Relaxed structures from a DFT study of HBr adsorbed on bare W(110)

They can include metastable forms and reference structures, such as a clean host or a free molecule. Learned potentials proposed many of the starting structures, and made any amorphous part.

A slab (BrHW64), relaxed in r2SCAN+rVV10 with the first 32 atoms held:
66
Lattice="10.9511 0 0 -3.6504 10.3248 0 0 0 24" pbc="T T F"
W 0.913 1.291 5
W 3.65 1.291 5
W 6.388 1.291 5
W 9.126 1.291 5
W 0 3.872 5
W 2.738 3.872 5
W 5.476 3.872 5
W 8.213 3.872 5
W -0.913 6.453 5
W 1.825 6.453 5
W 4.563 6.453 5
W 7.301 6.453 5
W -1.825 9.034 5
W 0.913 9.034 5
W 3.65 9.034 5
W 6.388 9.034 5
W 0 0 7.235
W 2.738 0 7.235
W 5.476 0 7.235
W 8.213 0 7.235
W -0.913 2.581 7.235
W 1.825 2.581 7.235
W 4.563 2.581 7.235
W 7.301 2.581 7.235
W -1.825 5.162 7.235
W 0.913 5.162 7.235
W 3.65 5.162 7.235
W 6.388 5.162 7.235
W -2.738 7.744 7.235
W 0 7.744 7.235
W 2.738 7.744 7.235
W 5.476 7.744 7.235
W 0.915 1.29 9.481
W 3.652 1.289 9.477
W 6.394 1.29 9.48
W 9.129 1.304 9.465
W -0.001 3.873 9.48
W 2.735 3.872 9.478
W 5.479 3.874 9.472
W 8.214 3.873 9.475
W 1.814 6.448 9.469
W -0.915 6.452 9.476
W 4.559 6.459 9.494
W 7.297 6.455 9.48
W -1.827 9.033 9.471
W 0.915 9.032 9.48
W 3.651 9.034 9.492
W 6.38 9.039 9.486
W 5.428 0.037 11.646
W 1.82 2.594 11.639
W 4.57 2.581 11.639
W 7.295 2.578 11.637
W 10.035 2.578 11.634
W 3.632 5.148 11.648
W 6.395 5.15 11.65
W 0.915 5.172 11.638
W 9.121 5.165 11.638
W -2.738 7.745 11.639
W -0.001 7.752 11.64
W -3.643 10.323 11.628
W -0.919 10.323 11.643
W 8.204 0.022 11.667
W 5.52 7.731 11.701
W 2.683 7.756 11.667
H 5.12 6.018 12.746
Br 4.153 8.695 13.753

A slab (BrHW64), relaxed in r2SCAN+rVV10 with the first 32 atoms held:
66
Lattice="10.9511 0 0 -3.6504 10.3248 0 0 0 24" pbc="T T F"
W 0.913 1.291 5
W 3.65 1.291 5
W 6.388 1.291 5
W 9.126 1.291 5
W 0 3.872 5
W 2.738 3.872 5
W 5.476 3.872 5
W 8.213 3.872 5
W -0.913 6.453 5
W 1.825 6.453 5
W 4.563 6.453 5
W 7.301 6.453 5
W -1.825 9.034 5
W 0.913 9.034 5
W 3.65 9.034 5
W 6.388 9.034 5
W 0 0 7.235
W 2.738 0 7.235
W 5.476 0 7.235
W 8.213 0 7.235
W -0.913 2.581 7.235
W 1.825 2.581 7.235
W 4.563 2.581 7.235
W 7.301 2.581 7.235
W -1.825 5.162 7.235
W 0.913 5.162 7.235
W 3.65 5.162 7.235
W 6.388 5.162 7.235
W -2.738 7.744 7.235
W 0 7.744 7.235
W 2.738 7.744 7.235
W 5.476 7.744 7.235
W 0.911 1.291 9.481
W 3.648 1.278 9.465
W 6.383 1.292 9.48
W 9.124 1.292 9.477
W 0.002 3.874 9.471
W 2.746 3.867 9.486
W 5.475 3.873 9.492
W 8.211 3.874 9.48
W 4.568 6.447 9.495
W -0.91 6.454 9.476
W 1.83 6.451 9.479
W 7.312 6.458 9.469
W -1.824 9.034 9.48
W 0.913 9.033 9.475
W 3.647 9.032 9.472
W 6.391 9.034 9.478
W 2.742 0.004 11.635
W 5.483 0.002 11.637
W 8.207 -0.001 11.638
W 7.349 2.545 11.645
W -0.906 2.582 11.644
W 1.818 2.584 11.628
W -1.823 5.155 11.641
W 0.913 5.159 11.639
W 0.006 7.742 11.637
W 8.213 7.735 11.638
W 2.73 7.756 11.65
W 5.495 7.759 11.646
W -3.645 10.313 11.64
W 4.573 2.56 11.667
W 6.445 5.15 11.669
W 3.605 5.173 11.699
H 4.004 6.886 12.75
Br 4.975 4.218 13.754

A slab (BrHW64), relaxed in r2SCAN+rVV10 with the first 32 atoms held:
66
Lattice="10.9511 0 0 -3.6504 10.3248 0 0 0 24" pbc="T T F"
W 0.913 1.291 5
W 3.65 1.291 5
W 6.388 1.291 5
W 9.126 1.291 5
W 0 3.872 5
W 2.738 3.872 5
W 5.476 3.872 5
W 8.213 3.872 5
W -0.913 6.453 5
W 1.825 6.453 5
W 4.563 6.453 5
W 7.301 6.453 5
W -1.825 9.034 5
W 0.913 9.034 5
W 3.65 9.034 5
W 6.388 9.034 5
W 0 0 7.235
W 2.738 0 7.235
W 5.476 0 7.235
W 8.213 0 7.235
W -0.913 2.581 7.235
W 1.825 2.581 7.235
W 4.563 2.581 7.235
W 7.301 2.581 7.235
W -1.825 5.162 7.235
W 0.913 5.162 7.235
W 3.65 5.162 7.235
W 6.388 5.162 7.235
W -2.738 7.744 7.235
W 0 7.744 7.235
W 2.738 7.744 7.235
W 5.476 7.744 7.235
W 0.91 1.29 9.477
W 3.653 1.293 9.472
W 6.388 1.292 9.475
W 9.125 1.291 9.48
W -0.011 3.866 9.469
W 2.733 3.878 9.495
W 5.471 3.873 9.479
W 8.211 3.87 9.476
W -0.911 6.45 9.48
W 1.826 6.452 9.492
W 4.555 6.457 9.485
W 7.298 6.451 9.471
W -1.823 9.032 9.477
W 0.918 9.033 9.479
W 3.653 9.047 9.465
W 6.39 9.034 9.481
W 2.744 0.001 11.638
W 10.946 0.012 11.639
W -0.911 2.59 11.638
W 1.806 2.566 11.648
W 4.571 2.569 11.65
W 7.295 2.583 11.637
W -1.827 5.17 11.64
W 6.388 5.165 11.638
W 5.482 7.741 11.627
W 8.206 7.742 11.644
W -0.048 7.78 11.645
W 1.818 10.322 11.636
W 4.559 10.321 11.635
W 0.857 5.176 11.668
W 3.696 5.151 11.7
W 2.728 7.765 11.666
H 3.294 3.442 12.745
Br 2.326 6.108 13.754

A slab (BrHW64), relaxed in rev-vdW-DF2 with the first 32 atoms held:
66
Lattice="10.9873 0 0 -3.6624 10.3589 0 0 0 24.0792" pbc="T T F"
W 0.916 1.295 5.016
W 3.662 1.295 5.016
W 6.409 1.295 5.016
W 9.156 1.295 5.016
W 0 3.885 5.016
W 2.747 3.885 5.016
W 5.494 3.885 5.016
W 8.24 3.885 5.016
W -0.916 6.474 5.016
W 1.831 6.474 5.016
W 4.578 6.474 5.016
W 7.325 6.474 5.016
W -1.831 9.064 5.016
W 0.916 9.064 5.016
W 3.662 9.064 5.016
W 6.409 9.064 5.016
W 0 0 7.259
W 2.747 0 7.259
W 5.494 0 7.259
W 8.24 0 7.259
W -0.916 2.59 7.259
W 1.831 2.59 7.259
W 4.578 2.59 7.259
W 7.325 2.59 7.259
W -1.831 5.179 7.259
W 0.916 5.179 7.259
W 3.662 5.179 7.259
W 6.409 5.179 7.259
W -2.747 7.77 7.259
W 0 7.77 7.259
W 2.747 7.77 7.259
W 5.494 7.77 7.259
W 0.916 1.295 9.508
W 3.664 1.293 9.504
W 6.407 1.297 9.503
W 9.155 1.294 9.508
W -0.003 3.883 9.5
W 2.747 3.879 9.505
W 5.486 3.888 9.508
W 8.239 3.884 9.505
W -0.917 6.476 9.499
W 1.835 6.475 9.51
W 4.573 6.473 9.509
W 7.328 6.472 9.498
W -1.83 9.063 9.505
W 0.923 9.059 9.509
W 3.66 9.071 9.502
W 6.41 9.064 9.505
W 0.885 5.156 11.646
W 5.523 7.788 11.642
W 0.003 0.005 11.681
W 8.246 0.008 11.673
W 1.827 2.579 11.674
W 4.58 2.591 11.674
W 7.323 2.592 11.674
W 10.069 2.587 11.678
W 3.688 5.163 11.703
W 6.419 5.192 11.675
W 9.147 5.179 11.676
W -2.737 7.766 11.677
W -0.013 7.757 11.676
W 2.725 7.787 11.704
W -0.913 10.356 11.674
W 1.832 10.357 11.674
Br 3.02 6.442 14.099
H 4.312 6.845 14.764

A slab (BrHW64), relaxed in vdW-DF2 with the first 32 atoms held:
66
Lattice="11.2424 0 0 -3.7475 10.5994 0 0 0 24.6384" pbc="T T F"
W 0.937 1.325 5.133
W 3.747 1.325 5.133
W 6.558 1.325 5.133
W 9.369 1.325 5.133
W 0 3.975 5.133
W 2.811 3.975 5.133
W 5.622 3.975 5.133
W 8.431 3.975 5.133
W -0.937 6.625 5.133
W 1.873 6.625 5.133
W 4.684 6.625 5.133
W 7.495 6.625 5.133
W -1.874 9.274 5.133
W 0.937 9.274 5.133
W 3.747 9.274 5.133
W 6.558 9.274 5.133
W 0 0 7.427
W 2.811 0 7.427
W 5.622 0 7.427
W 8.431 0 7.427
W -0.937 2.65 7.427
W 1.873 2.65 7.427
W 4.684 2.65 7.427
W 7.495 2.65 7.427
W -1.874 5.299 7.427
W 0.937 5.299 7.427
W 3.747 5.299 7.427
W 6.558 5.299 7.427
W -2.811 7.95 7.427
W 0 7.95 7.427
W 2.811 7.95 7.427
W 5.622 7.95 7.427
W 0.937 1.325 9.731
W 3.747 1.325 9.727
W 6.558 1.326 9.729
W 9.368 1.323 9.731
W 0.001 3.976 9.73
W 2.811 3.974 9.729
W 5.622 3.975 9.727
W 8.432 3.974 9.731
W -0.938 6.625 9.729
W 1.875 6.627 9.733
W 4.679 6.628 9.731
W 7.495 6.624 9.727
W -1.874 9.275 9.727
W 0.942 9.27 9.732
W 3.746 9.273 9.732
W 6.559 9.274 9.729
W 5.623 0.015 11.937
W 8.439 0.01 11.944
W 4.684 2.65 11.95
W 0.928 5.287 11.944
W 3.747 5.284 11.937
W 6.556 5.302 11.949
W -2.811 7.949 11.95
W -0.015 7.944 11.937
W 5.635 7.956 11.937
W -0.934 10.598 11.949
W 0.003 0.002 11.951
W -0.937 2.65 11.956
W 1.872 2.646 11.951
W 7.496 2.654 11.951
W 9.366 5.297 11.951
W 2.812 7.951 11.998
Br 2.672 7.758 15.104
H 3.449 8.875 15.609

A slab (BrHW64), relaxed in RPBE with the first 32 atoms held:
66
Lattice="11.0749 0 0 -3.6916 10.4415 0 0 0 24.2712" pbc="T T F"
W 0.923 1.306 5.057
W 3.691 1.306 5.057
W 6.46 1.306 5.057
W 9.229 1.306 5.057
W 0 3.916 5.057
W 2.769 3.916 5.057
W 5.538 3.916 5.057
W 8.306 3.916 5.057
W -0.923 6.526 5.057
W 1.846 6.526 5.057
W 4.615 6.526 5.057
W 7.383 6.526 5.057
W -1.846 9.136 5.057
W 0.923 9.136 5.057
W 3.691 9.136 5.057
W 6.46 9.136 5.057
W 0 0 7.317
W 2.769 0 7.317
W 5.538 0 7.317
W 8.306 0 7.317
W -0.923 2.61 7.317
W 1.846 2.61 7.317
W 4.615 2.61 7.317
W 7.384 2.61 7.317
W -1.846 5.22 7.317
W 0.923 5.22 7.317
W 3.691 5.22 7.317
W 6.46 5.22 7.317
W -2.769 7.831 7.317
W 0 7.831 7.317
W 2.769 7.831 7.317
W 5.538 7.831 7.317
W 0.923 1.305 9.585
W 3.691 1.304 9.581
W 6.46 1.306 9.583
W 9.228 1.304 9.585
W 0 3.916 9.584
W 2.769 3.915 9.584
W 5.538 3.916 9.581
W 8.306 3.916 9.586
W -0.924 6.526 9.584
W 1.846 6.527 9.587
W 4.606 6.531 9.588
W 7.383 6.525 9.581
W -1.845 9.137 9.581
W 0.931 9.131 9.588
W 3.692 9.136 9.585
W 6.462 9.136 9.583
W 0.004 0.002 11.768
W 5.54 0.016 11.752
W 8.314 0.011 11.759
W -0.923 2.611 11.772
W 1.844 2.606 11.767
W 4.614 2.61 11.766
W 7.384 2.614 11.768
W 0.913 5.207 11.76
W 3.691 5.204 11.754
W 6.457 5.223 11.765
W 9.225 5.218 11.767
W -2.769 7.831 11.766
W -0.016 7.825 11.754
W 2.77 7.832 11.837
W 5.551 7.838 11.752
W -0.92 10.44 11.765
Br 2.616 7.617 14.726
H 3.361 8.73 15.288

A slab (BrHW64), relaxed in rev-vdW-DF2 with the first 32 atoms held:
66
Lattice="10.9873 0 0 -3.6624 10.3589 0 0 0 24.0792" pbc="T T F"
W 0.916 1.295 5.016
W 3.662 1.295 5.016
W 6.409 1.295 5.016
W 9.156 1.295 5.016
W 0 3.885 5.016
W 2.747 3.885 5.016
W 5.494 3.885 5.016
W 8.24 3.885 5.016
W -0.916 6.474 5.016
W 1.831 6.474 5.016
W 4.578 6.474 5.016
W 7.325 6.474 5.016
W -1.831 9.064 5.016
W 0.916 9.064 5.016
W 3.662 9.064 5.016
W 6.409 9.064 5.016
W 0 0 7.259
W 2.747 0 7.259
W 5.494 0 7.259
W 8.24 0 7.259
W -0.916 2.59 7.259
W 1.831 2.59 7.259
W 4.578 2.59 7.259
W 7.325 2.59 7.259
W -1.831 5.179 7.259
W 0.916 5.179 7.259
W 3.662 5.179 7.259
W 6.409 5.179 7.259
W -2.747 7.77 7.259
W 0 7.77 7.259
W 2.747 7.77 7.259
W 5.494 7.77 7.259
W 0.914 1.296 9.508
W 3.661 1.282 9.492
W 6.404 1.296 9.506
W 9.155 1.295 9.503
W 0.002 3.886 9.499
W 2.755 3.879 9.511
W 5.493 3.885 9.516
W 8.238 3.888 9.506
W -0.913 6.475 9.503
W 1.835 6.473 9.506
W 4.583 6.467 9.521
W 7.336 6.479 9.497
W -1.83 9.063 9.508
W 0.916 9.063 9.502
W 3.659 9.063 9.499
W 6.412 9.064 9.503
W 2.749 0.002 11.668
W 5.5 0.003 11.669
W -0.908 2.591 11.676
W 1.824 2.588 11.658
W 4.592 2.57 11.696
W 7.375 2.551 11.672
W 0.914 5.174 11.67
W 3.61 5.194 11.725
W 6.463 5.161 11.697
W 9.157 5.171 11.673
W 0.006 7.767 11.67
W 2.736 7.786 11.679
W 5.518 7.784 11.677
W 8.24 7.762 11.672
W -3.658 10.347 11.672
W 4.573 10.357 11.67
H 4.01 6.917 12.786
Br 4.965 4.245 13.802

A slab (BrHW64), relaxed in vdW-DF2 with the first 32 atoms held:
66
Lattice="11.2424 0 0 -3.7475 10.5994 0 0 0 24.6384" pbc="T T F"
W 0.937 1.325 5.133
W 3.747 1.325 5.133
W 6.558 1.325 5.133
W 9.369 1.325 5.133
W 0 3.975 5.133
W 2.811 3.975 5.133
W 5.622 3.975 5.133
W 8.431 3.975 5.133
W -0.937 6.625 5.133
W 1.873 6.625 5.133
W 4.684 6.625 5.133
W 7.495 6.625 5.133
W -1.874 9.274 5.133
W 0.937 9.274 5.133
W 3.747 9.274 5.133
W 6.558 9.274 5.133
W 0 0 7.427
W 2.811 0 7.427
W 5.622 0 7.427
W 8.431 0 7.427
W -0.937 2.65 7.427
W 1.873 2.65 7.427
W 4.684 2.65 7.427
W 7.495 2.65 7.427
W -1.874 5.299 7.427
W 0.937 5.299 7.427
W 3.747 5.299 7.427
W 6.558 5.299 7.427
W -2.811 7.95 7.427
W 0 7.95 7.427
W 2.811 7.95 7.427
W 5.622 7.95 7.427
W 0.936 1.325 9.732
W 3.748 1.314 9.72
W 6.553 1.326 9.729
W 9.369 1.325 9.726
W 0.002 3.977 9.722
W 2.819 3.972 9.738
W 5.62 3.976 9.746
W 8.43 3.977 9.728
W -0.935 6.626 9.728
W 1.879 6.623 9.73
W 4.687 6.617 9.747
W 7.505 6.627 9.726
W -1.873 9.274 9.733
W 0.937 9.273 9.725
W 3.744 9.273 9.723
W 6.562 9.273 9.729
W 5.628 0.002 11.943
W 8.427 0.001 11.944
W 1.862 2.642 11.931
W 7.545 2.61 11.943
W -1.873 5.294 11.948
W 0.937 5.293 11.944
W 0.01 7.945 11.945
W 8.431 7.947 11.949
W -0.936 10.598 11.944
W 4.698 2.624 11.973
W -0.93 2.651 11.951
W 3.686 5.31 12.002
W 6.626 5.279 11.973
W 2.796 7.973 11.952
W 5.655 7.97 11.952
W -3.742 10.587 11.95
H 4.101 7.111 13.053
Br 5.036 4.365 14.21

A slab (BrHW64), relaxed in RPBE with the first 32 atoms held:
66
Lattice="11.0749 0 0 -3.6916 10.4415 0 0 0 24.2712" pbc="T T F"
W 0.923 1.306 5.057
W 3.691 1.306 5.057
W 6.46 1.306 5.057
W 9.229 1.306 5.057
W 0 3.916 5.057
W 2.769 3.916 5.057
W 5.538 3.916 5.057
W 8.306 3.916 5.057
W -0.923 6.526 5.057
W 1.846 6.526 5.057
W 4.615 6.526 5.057
W 7.383 6.526 5.057
W -1.846 9.136 5.057
W 0.923 9.136 5.057
W 3.691 9.136 5.057
W 6.46 9.136 5.057
W 0 0 7.317
W 2.769 0 7.317
W 5.538 0 7.317
W 8.306 0 7.317
W -0.923 2.61 7.317
W 1.846 2.61 7.317
W 4.615 2.61 7.317
W 7.384 2.61 7.317
W -1.846 5.22 7.317
W 0.923 5.22 7.317
W 3.691 5.22 7.317
W 6.46 5.22 7.317
W -2.769 7.831 7.317
W 0 7.831 7.317
W 2.769 7.831 7.317
W 5.538 7.831 7.317
W 0.921 1.305 9.587
W 3.69 1.293 9.572
W 6.455 1.306 9.585
W 9.228 1.306 9.582
W 0.002 3.917 9.577
W 2.777 3.911 9.591
W 5.537 3.916 9.598
W 8.304 3.918 9.586
W -0.92 6.527 9.582
W 1.851 6.523 9.586
W 4.619 6.519 9.6
W 7.394 6.53 9.577
W -1.845 9.135 9.586
W 0.923 9.135 9.581
W 3.688 9.134 9.578
W 6.463 9.136 9.583
W 2.771 0.002 11.759
W 5.544 0.003 11.761
W 8.3 0 11.763
W -0.916 2.611 11.768
W 1.838 2.609 11.751
W 4.627 2.591 11.793
W 7.431 2.574 11.766
W 0.922 5.216 11.763
W 3.643 5.234 11.825
W 6.514 5.204 11.795
W 9.229 5.212 11.765
W 0.006 7.828 11.762
W 2.759 7.846 11.773
W 5.56 7.847 11.77
W 8.305 7.823 11.763
W -3.687 10.429 11.765
H 4.041 6.969 12.874
Br 4.996 4.28 13.933
